Relaxed structures: I4/mmm Ba2ZnN2(110) on R-3c Al2O3(01-12)

2 cells of Ba2ZnN2(110) on 3 of Al2O3(01-12), with [1-1-1] along [20-2-1]; the film is strained by +0.5% and −4.3% in the plane and +1.1% along its normal. The learned potential PET-MAD placed the film on the substrate, for up to three pairs of terminations. DFT then relaxed up to 6 Å on each side of the interface, with the rest of the substrate held and the rest of the film rigid, and the same atoms of each slab alone.

The interface (60 Al, 32 Ba, 32 N, 90 O and 16 Zn atoms), relaxed in r2SCAN+rVV10:
230
Lattice="4.7491 5.1145 0 -9.4981 5.1145 0 0 0 53.76" pbc="T T F"
O -1.608 1.017 7.295
O -5.515 3.575 7.297
O -0.766 3.575 7.297
O -6.357 6.132 7.295
O -1.608 6.132 7.295
O -5.515 8.689 7.297
Al -0.135 0.123 7.704
Al -2.239 2.68 7.704
Al -4.884 5.237 7.704
Al -0.135 5.237 7.704
Al -6.988 7.795 7.704
Al -2.239 7.795 7.704
O 0.93 1.597 8.21
O -3.304 4.154 8.21
O 1.445 4.154 8.21
O -3.819 6.712 8.21
O 0.93 6.712 8.21
O -3.304 9.268 8.21
Al -4.731 3.032 8.986
Al 0.019 3.032 8.986
Al -7.141 5.589 8.985
Al -2.392 5.589 8.985
Al 2.357 5.589 8.985
Al -4.731 8.146 8.986
O -1.639 2.291 9.434
O -5.484 4.849 9.435
O -0.735 4.849 9.435
O 4.014 4.849 9.435
O -6.388 7.406 9.434
O -1.639 7.406 9.434
O -4.013 3.118 10.712
O 0.736 3.118 10.712
O -7.86 5.676 10.711
O -3.111 5.676 10.711
O 1.638 5.676 10.711
O -4.013 8.232 10.712
Al -2.373 2.348 11.097
Al -4.75 4.905 11.098
Al -0.001 4.905 11.098
Al -7.122 7.462 11.097
Al -2.373 7.463 11.097
Al -4.75 10.02 11.098
O -0.92 1.233 11.805
O -6.203 3.791 11.805
O -1.454 3.791 11.805
O 3.295 3.791 11.805
O -5.669 6.348 11.805
O -0.92 6.348 11.805
Al -4.749 2.676 12.513
Al 0 2.676 12.513
Al -7.124 5.233 12.513
Al -2.375 5.233 12.513
Al 2.375 5.233 12.513
Al -4.749 7.79 12.513
O -3.102 1.909 12.868
O 1.647 1.909 12.868
O -4.022 4.466 12.868
O 0.727 4.466 12.868
O -3.102 7.023 12.868
O -4.022 9.58 12.868
O -0.727 2.763 14.213
O -6.396 5.32 14.213
O -1.647 5.32 14.213
O 3.102 5.32 14.213
O -5.476 7.878 14.213
O -0.727 7.878 14.213
Al -2.374 1.996 14.569
Al -4.749 4.553 14.569
Al 0 4.553 14.569
Al -7.124 7.11 14.569
Al -2.374 7.11 14.569
Al -4.749 9.668 14.569
O -3.295 3.438 15.277
O 1.454 3.438 15.277
O -8.578 5.995 15.277
O -3.829 5.995 15.277
O 0.92 5.995 15.277
O -3.295 8.553 15.277
Al 0 2.323 15.985
Al -7.124 4.881 15.985
Al -2.374 4.881 15.985
Al 2.374 4.881 15.985
Al -4.749 7.438 15.985
Al 0 7.438 15.985
O -1.647 1.556 16.34
O -5.476 4.113 16.34
O -0.727 4.113 16.34
O -6.396 6.671 16.34
O -1.647 6.671 16.34
O -5.476 9.228 16.34
O -4.022 2.411 17.685
O 0.727 2.411 17.685
O -7.851 4.968 17.685
O -3.102 4.968 17.685
O 1.647 4.968 17.685
O -4.022 7.525 17.685
Al -2.375 1.643 18.04
Al -4.749 4.201 18.04
Al 0 4.201 18.04
Al -7.124 6.758 18.04
Al -2.374 6.758 18.04
Al -4.749 9.315 18.04
O -0.92 0.525 18.741
O -1.452 3.089 18.717
O -5.67 5.642 18.731
O -0.921 5.642 18.73
O -6.206 8.205 18.731
O -1.451 8.198 18.731
Al -7.139 4.529 19.433
Al -2.366 4.52 19.425
Al 0.007 7.071 19.435
Al 0.01 1.962 19.453
Al 2.378 4.528 19.462
Al -4.775 7.09 19.47
O -4.004 3.744 19.833
O 0.749 3.758 19.842
O -7.847 6.313 19.847
O -3.127 6.303 19.831
O 1.652 6.316 19.86
O -4.011 8.855 19.856
O -0.705 2.073 21.097
O -6.359 4.572 21.07
O -1.63 4.584 21.089
O 3.111 4.579 21.145
O -0.779 7.138 21.089
O -5.499 7.162 21.142
Al -4.729 3.854 21.519
Al -2.469 6.403 21.537
Al -2.257 1.312 21.563
Al 0.018 3.735 21.568
Al -7.12 6.442 21.581
Al -4.766 8.849 21.611
O -3.32 2.693 22.325
O -8.579 5.207 22.335
O -3.815 5.24 22.318
O 1.443 2.731 22.405
O 0.91 5.244 22.365
O -3.321 7.799 22.385
Al -7.033 4.159 22.678
Al -2.272 4.196 22.73
Al -0.147 6.712 22.725
Al 2.48 4.25 22.848
O -5.528 3.299 23.241
O 3.168 5.9 23.245
Al 0.056 1.609 23.33
O -0.84 3.327 23.295
O -6.44 5.804 23.251
O -1.609 5.838 23.263
Al -4.816 6.58 23.355
O -5.581 8.396 23.387
N 0.553 1.554 25.193
N -4.549 6.114 25.192
Zn -1.116 0.903 25.612
Ba -0.313 4.527 25.637
Ba -3.864 3.011 25.658
Ba -7.174 4.606 25.72
Zn -2.871 6.561 25.651
Ba -6.508 7.927 25.814
N 1.999 5.316 26.021
N -1.261 7.159 26.206
N -7.404 4.697 28.527
N -3.655 3.228 28.556
Ba 2.076 5.635 28.649
Zn -4.307 9.021 28.61
Zn -1.97 3.854 28.701
Ba -4.941 5.654 28.7
N -5.937 8.228 28.738
Ba 1.056 2.123 28.79
N -0.287 4.471 28.845
Ba -1.264 7.196 28.758
Zn -0.762 1.31 31.671
N 0.891 2.062 31.667
Ba -3.803 3.082 31.671
Ba -7.223 4.649 31.671
Ba -0.1 4.649 31.671
N -4.793 5.683 31.672
N 2.33 5.683 31.672
Zn -3.137 6.424 31.671
N -1.483 7.177 31.667
Ba -6.177 8.196 31.671
Ba 1.087 2.092 34.633
N -3.606 3.125 34.634
Zn -1.949 3.867 34.634
N -7.42 4.619 34.63
N -0.296 4.619 34.63
Ba -4.99 5.639 34.634
Ba 2.134 5.639 34.634
Ba -1.287 7.207 34.633
N -5.981 8.24 34.634
Zn -4.324 8.982 34.634
Zn -0.762 1.31 37.596
N 0.891 2.062 37.592
Ba -3.803 3.082 37.596
Ba -7.223 4.649 37.596
Ba -0.1 4.649 37.596
N -4.793 5.683 37.597
N 2.33 5.683 37.597
Zn -3.137 6.424 37.596
N -1.483 7.177 37.592
Ba -6.177 8.196 37.596
Ba 1.087 2.092 40.558
N -3.606 3.125 40.559
Zn -1.949 3.867 40.559
N -7.42 4.619 40.555
N -0.296 4.619 40.555
Ba -4.99 5.639 40.559
Ba 2.134 5.639 40.559
Ba -1.287 7.207 40.558
N -5.981 8.24 40.559
Zn -4.324 8.982 40.559
Ba -3.795 3.083 43.502
Ba -7.23 4.651 43.502
Ba -0.106 4.651 43.502
Ba -6.17 8.198 43.502
Zn -0.764 1.311 43.602
N 0.905 2.02 43.604
N -4.811 5.723 43.613
N 2.312 5.723 43.613
Zn -3.138 6.426 43.602
N -1.47 7.135 43.604
N -3.619 3.151 46.291
N -7.418 4.579 46.286
N -0.294 4.579 46.286
N -5.994 8.266 46.291
Zn -1.955 3.864 46.39
Zn -4.329 8.978 46.39
Ba 1.156 2.119 46.454
Ba -5.061 5.609 46.455
Ba 2.063 5.609 46.455
Ba -1.218 7.233 46.454

The strained slab of I4/mmm Ba2ZnN2(110) alone (32 Ba, 32 N and 16 Zn atoms), relaxed in r2SCAN+rVV10:
80
Lattice="4.7491 5.1145 0 -9.4981 5.1145 0 0 0 34.56" pbc="T T F"
Ba -3.848 3.073 6.929
Ba -7.152 4.686 6.933
Ba -0.028 4.686 6.933
Ba -6.221 8.188 6.93
Zn -0.751 1.322 7.011
Zn -3.126 6.436 7.01
N 0.925 2.027 7.102
N -4.803 5.731 7.099
N 2.321 5.732 7.1
N -1.45 7.142 7.102
N -3.604 3.177 9.792
Zn -1.934 3.882 9.807
N -7.386 4.587 9.8
N -0.263 4.586 9.8
N -5.978 8.292 9.791
Zn -4.308 8.997 9.806
Ba 1.095 2.107 9.884
Ba -4.96 5.656 9.883
Ba 2.163 5.657 9.883
Ba -1.28 7.221 9.885
Zn -0.741 1.325 12.841
N 0.912 2.077 12.837
Ba -3.782 3.097 12.841
Ba -7.203 4.665 12.84
Ba -0.079 4.665 12.84
N -4.773 5.698 12.841
N 2.351 5.698 12.841
Zn -3.116 6.439 12.841
N -1.463 7.192 12.837
Ba -6.157 8.211 12.841
Ba 1.108 2.107 15.803
N -3.586 3.14 15.804
Zn -1.929 3.882 15.803
N -7.399 4.634 15.799
N -0.276 4.634 15.799
Ba -4.969 5.654 15.803
Ba 2.154 5.654 15.803
Ba -1.267 7.222 15.803
N -5.96 8.255 15.804
Zn -4.303 8.997 15.803
Zn -0.741 1.325 18.766
N 0.912 2.077 18.762
Ba -3.782 3.097 18.766
Ba -7.203 4.665 18.765
Ba -0.079 4.665 18.765
N -4.773 5.698 18.766
N 2.351 5.698 18.766
Zn -3.116 6.439 18.766
N -1.463 7.192 18.762
Ba -6.157 8.211 18.766
Ba 1.108 2.107 21.727
N -3.586 3.14 21.729
Zn -1.929 3.882 21.728
N -7.399 4.634 21.724
N -0.276 4.634 21.724
Ba -4.969 5.654 21.728
Ba 2.154 5.654 21.728
Ba -1.267 7.222 21.727
N -5.96 8.255 21.729
Zn -4.303 8.997 21.728
Ba -3.775 3.098 24.671
Ba -7.209 4.666 24.671
Ba -0.086 4.666 24.671
Ba -6.149 8.213 24.671
Zn -0.743 1.326 24.771
N 0.925 2.035 24.774
N -4.791 5.738 24.783
N 2.333 5.738 24.783
Zn -3.118 6.441 24.771
N -1.449 7.15 24.774
N -3.599 3.167 27.461
N -7.397 4.594 27.456
N -0.274 4.594 27.456
N -5.973 8.281 27.461
Ba 1.177 2.134 27.623
Zn -1.934 3.879 27.559
Ba -5.04 5.624 27.625
Ba 2.084 5.624 27.625
Ba -1.198 7.248 27.623
Zn -4.309 8.993 27.559
